Relaxed crystal structures

Ta2ZnAl3 (P63/mmc), relaxed in r2SCAN:
{"group": "P6_3/mmc", "cell": {"a": 5.108, "c": 8.069}, "sites": [["Ta", "4f", "1/3", "2/3", 0.0658], ["Zn", "2a", 0, 0, 0], ["Al", "6h", 0.8286, 0.6572, 0.25]]}

Ta4Zn3 (P6/mmm), relaxed in r2SCAN:
{"group": "P6/mmm", "cell": {"a": 5.022, "c": 5.095}, "sites": [["Ta", "2e", 0, 0, 0.2607], ["Ta", "2d", "1/3", "2/3", 0.5], ["Zn", "3f", 0.5, 0, 0]]}

TaZnAl (P4122), relaxed in r2SCAN:
{"group": "P4_122", "cell": {"a": 5.019, "c": 7.112}, "sites": [["Ta", "4c", 0.2564, 0.2564, 0.375], ["Zn", "4a", 0, 0.242, 0], ["Al", "4b", 0.5, 0.2388, 0]]}

TaZnGa (P4122), relaxed in r2SCAN:
{"group": "P4_122", "cell": {"a": 5.006, "c": 7.083}, "sites": [["Ta", "4c", 0.2547, 0.2547, 0.375], ["Zn", "4a", 0, 0.2395, 0], ["Ga", "4b", 0.5, 0.238, 0]]}

Ta3Al2 (P4/mbm), relaxed in r2SCAN:
{"group": "P4/mbm", "cell": {"a": 6.941, "c": 3.477}, "sites": [["Ta", "2a", 0, 0, 0], ["Ta", "4h", 0.1745, 0.6745, 0.5], ["Al", "4g", 0.3745, 0.8745, 0]]}

TaZnAl (Imma), relaxed in r2SCAN:
{"group": "Imma", "cell": {"a": 4.957, "b": 5.106, "c": 7.08}, "sites": [["Ta", "4e", 0, 0.25, 0.6281], ["Al", "4a", 0, 0, 0], ["Zn", "4c", 0.25, 0.25, 0.25]]}

Ta2ZnAl3 (R-3m), relaxed in r2SCAN:
{"group": "R-3m", "cell": {"a": 5.11, "c": 12.079}, "sites": [["Ta", "6c", 0, 0, 0.3765], ["Zn", "3a", 0, 0, 0], ["Al", "9d", 0.5, 0, 0.5]]}

Ta2Zn3Al (R-3m), relaxed in r2SCAN:
{"group": "R-3m", "cell": {"a": 4.981, "c": 12.349}, "sites": [["Ta", "6c", 0, 0, 0.3734], ["Al", "3a", 0, 0, 0], ["Zn", "9d", 0.5, 0, 0.5]]}
